Relaxed crystal structures

SrSb2Te10 (C2221), relaxed in r2SCAN:
{"group": "C222_1", "cell": {"a": 17.346, "b": 9.103, "c": 12.379}, "sites": [["Sr", "4a", 0.1207, 0, 0], ["Te", "4a", 0.6202, 0, 0], ["Te", "4b", 0, 0.2585, 0.25], ["Sb", "8c", 0.2308, 0.246, 0.2781], ["Te", "8c", 0.1157, 0.0199, 0.2727], ["Te", "8c", 0.625, 0.9977, 0.2515], ["Te", "8c", 0.9978, 0.2799, 0.0044], ["Te", "8c", 0.2581, 0.2552, 1.002]]}

GeSb4Te6I2 (C2221), relaxed in r2SCAN:
{"group": "C222_1", "cell": {"a": 17.595, "b": 8.634, "c": 12.336}, "sites": [["Ge", "4a", 0.1367, 0, 0], ["Sb", "4a", 0.6372, 0, 0], ["Sb", "4b", 0, 0.2405, 0.25], ["Sb", "8c", 0.2322, 0.2438, 0.2613], ["Te", "8c", 0.123, -0.0012, 0.2473], ["Te", "8c", 0.6245, 0.9965, 0.2521], ["I", "8c", 0.9973, 0.245, 1.0017], ["Te", "8c", 0.2512, 0.2471, -0.001]]}

SrSb4Te6I2 (C2221), relaxed in r2SCAN:
{"group": "C222_1", "cell": {"a": 17.735, "b": 9.19, "c": 12.586}, "sites": [["Sr", "4a", 0.1196, 0, 0], ["Sb", "4a", 0.6481, 0, 0], ["Sb", "4b", 0, 0.2451, 0.25], ["Sb", "8c", 0.2297, 0.2325, 0.2672], ["Te", "8c", 0.1166, 0.0128, 0.2638], ["Te", "8c", 0.6318, 0.9789, 0.2486], ["I", "8c", 0.9955, 0.2615, 0.005], ["Te", "8c", 0.2559, 0.2626, -0.005]]}

SrSb2Te2Se8 (C2221), no spin, relaxed in r2SCAN:
{"group": "C222_1", "cell": {"a": 16.047, "b": 8.779, "c": 11.73}, "sites": [["Sr", "4a", 0.1097, 0, 0], ["Te", "4a", 0.6182, 0, 0], ["Te", "4b", 0, 0.2687, 0.25], ["Sb", "8c", 0.2373, 0.2524, 0.2716], ["Se", "8c", 0.1171, 0.0428, 0.2676], ["Se", "8c", 0.6281, 0.9945, 0.2467], ["Se", "8c", 0.9985, 0.291, 0.0104], ["Se", "8c", 0.2504, 0.2439, -0.0135]]}

Sb2As2Te9 (C2221), no spin, relaxed in r2SCAN:
{"group": "C222_1", "cell": {"a": 17.457, "b": 8.591, "c": 11.795}, "sites": [["Sb", "4a", 0.1274, 0, 0], ["Te", "4a", 0.6268, 0, 0], ["Sb", "4b", 0, 0.2474, 0.25], ["As", "8c", 0.2229, 0.2466, 0.275], ["Te", "8c", 0.1245, 0.0066, 0.2635], ["Te", "8c", 0.6281, 0.9931, 0.2609], ["Te", "8c", 1.0069, 0.2543, -0.0126], ["Te", "8c", 0.2604, 0.2493, -0.0033]]}

MgSb2As2Te6I2 (C2221), no spin, relaxed in r2SCAN:
{"group": "C222_1", "cell": {"a": 17.413, "b": 8.746, "c": 11.851}, "sites": [["Mg", "4a", 0.1331, 0, 0], ["Sb", "4a", 0.6467, 0, 0], ["Sb", "4b", 0, 0.2399, 0.25], ["As", "8c", 0.2247, 0.2393, 0.2719], ["Te", "8c", 0.1257, 0.0088, 0.2494], ["Te", "8c", 0.6327, 0.9815, 0.2618], ["I", "8c", 0.0054, 0.2331, 0.9907], ["Te", "8c", 0.2564, 0.2493, 0.9952]]}

BaSb2Te6Se4 (C2221), no spin, relaxed in r2SCAN:
{"group": "C222_1", "cell": {"a": 16.089, "b": 9.707, "c": 12.371}, "sites": [["Ba", "4a", 0.0937, 0, 0], ["Te", "4a", 0.6233, 0, 0], ["Te", "4b", 0, 0.2774, 0.25], ["Sb", "8c", 0.2358, 0.251, 0.2598], ["Se", "8c", 0.1138, 0.0687, 0.2598], ["Se", "8c", 0.6363, 0.9732, 0.2337], ["Te", "8c", 0.9839, 0.3065, 0.0056], ["Te", "8c", 0.2576, 0.245, -0.0165]]}

SrSb2Te8Se2 (C2221), relaxed in r2SCAN:
{"group": "C222_1", "cell": {"a": 17.309, "b": 9.011, "c": 11.971}, "sites": [["Sr", "4a", 0.1325, 0, 0], ["Te", "4a", 0.6184, 0, 0], ["Te", "4b", 0, 0.253, 0.25], ["Sb", "8c", 0.2333, 0.2438, 0.2841], ["Te", "8c", 0.1173, 0.0152, 0.2811], ["Te", "8c", 0.6239, 0.9957, 0.2594], ["Te", "8c", 1.0016, 0.2743, -0.0033], ["Se", "8c", 0.2502, 0.2557, -0.0052]]}

SrSb2Te8Se2 (C2221), relaxed in HSEsol:
{"group": "C222_1", "cell": {"a": 16.862, "b": 8.835, "c": 11.734}, "sites": [["Sr", "4a", 0.132, 0, 0], ["Te", "4a", 0.6184, 0, 0], ["Te", "4b", 0, 0.2509, 0.25], ["Sb", "8c", 0.2343, 0.245, 0.2832], ["Te", "8c", 0.1176, 0.0114, 0.2829], ["Te", "8c", 0.623, 0.9979, 0.2599], ["Te", "8c", -0.001, 0.2746, 0.996], ["Se", "8c", 0.2514, 0.2574, 0.9976]]}

SrAs2Te8Se2 (C2221), relaxed in HSEsol:
{"group": "C222_1", "cell": {"a": 16.811, "b": 8.852, "c": 11.266}, "sites": [["Sr", "4a", 0.1413, 0, 0], ["Te", "4a", 0.6282, 0, 0], ["Te", "4b", 0, 0.2553, 0.25], ["As", "8c", 0.2243, 0.2375, 0.295], ["Te", "8c", 0.1153, 0.0195, 0.2918], ["Te", "8c", 0.6335, 0.9852, 0.27], ["Te", "8c", 0.0085, 0.274, 0.9855], ["Se", "8c", 0.26, 0.2594, 0.0027]]}

SrSb2Te6Se4 (C2221), relaxed in HSEsol:
{"group": "C222_1", "cell": {"a": 16.439, "b": 8.892, "c": 11.574}, "sites": [["Sr", "4a", 0.1272, 0, 0], ["Te", "4a", 0.6245, 0, 0], ["Te", "4b", 0, 0.2629, 0.25], ["Sb", "8c", 0.2371, 0.2499, 0.2736], ["Te", "8c", 0.1138, 0.0219, 0.2836], ["Se", "8c", 0.6329, 0.9796, 0.2448], ["Te", "8c", 0.9982, 0.2829, 0.9927], ["Se", "8c", 0.2546, 0.2468, -0.0081]]}

LaSb3Te7Se2 (C2221), relaxed in r2SCAN:
{"group": "C222_1", "cell": {"a": 17.493, "b": 8.974, "c": 11.934}, "sites": [["La", "4a", 0.1342, 0, 0], ["Te", "4a", 0.6169, 0, 0], ["Sb", "4b", 0, 0.2544, 0.25], ["Sb", "8c", 0.2337, 0.2516, 0.2745], ["Te", "8c", 0.1213, 0.0148, 0.2746], ["Te", "8c", 0.6233, 0.9964, 0.2592], ["Te", "8c", 0.0051, 0.27, 0.9918], ["Se", "8c", 0.248, 0.2466, 0.9895]]}

YSb3Te7Se2 (C2221), relaxed in r2SCAN:
{"group": "C222_1", "cell": {"a": 17.605, "b": 8.699, "c": 11.773}, "sites": [["Y", "4a", 0.1352, 0, 0], ["Te", "4a", 0.6174, 0, 0], ["Sb", "4b", 0, 0.2516, 0.25], ["Sb", "8c", 0.2343, 0.256, 0.275], ["Te", "8c", 0.1233, 0.0093, 0.267], ["Te", "8c", 0.6217, 1.0026, 0.262], ["Te", "8c", 0.0082, 0.2574, 0.9891], ["Se", "8c", 0.2449, 0.2394, -0.0063]]}

LaSb3Te7Se2 (C2221), relaxed in HSEsol:
{"group": "C222_1", "cell": {"a": 17.097, "b": 8.829, "c": 11.683}, "sites": [["La", "4a", 0.1325, 0, 0], ["Te", "4a", 0.6168, 0, 0], ["Sb", "4b", 0, 0.2534, 0.25], ["Sb", "8c", 0.2351, 0.2516, 0.273], ["Te", "8c", 0.1215, 0.0118, 0.277], ["Te", "8c", 0.6231, 0.9977, 0.2597], ["Te", "8c", 0.0026, 0.2714, 0.9901], ["Se", "8c", 0.2475, 0.2487, 0.9918]]}

LaSb3Te7Se2 (R3m), relaxed in r2SCAN:
{"group": "R3m", "cell": {"a": 4.308, "c": 82.376}, "sites": [["Te", "3a", 0, 0, 0], ["Sb", "3a", 0, 0, 0.6873], ["Te", "3a", 0, 0, 0.3779], ["Sb", "3a", 0, 0, 0.0691], ["Te", "3a", 0, 0, 0.7561], ["Se", "3a", 0, 0, 0.4629], ["La", "3a", 0, 0, 0.1472], ["Se", "3a", 0, 0, 0.8374], ["Sb", "3a", 0, 0, 0.5269], ["Te", "3a", 0, 0, 0.2138], ["Te", "3a", 0, 0, 0.9194], ["Te", "3a", 0, 0, 0.6077], ["Te", "3a", 0, 0, 0.2959]]}
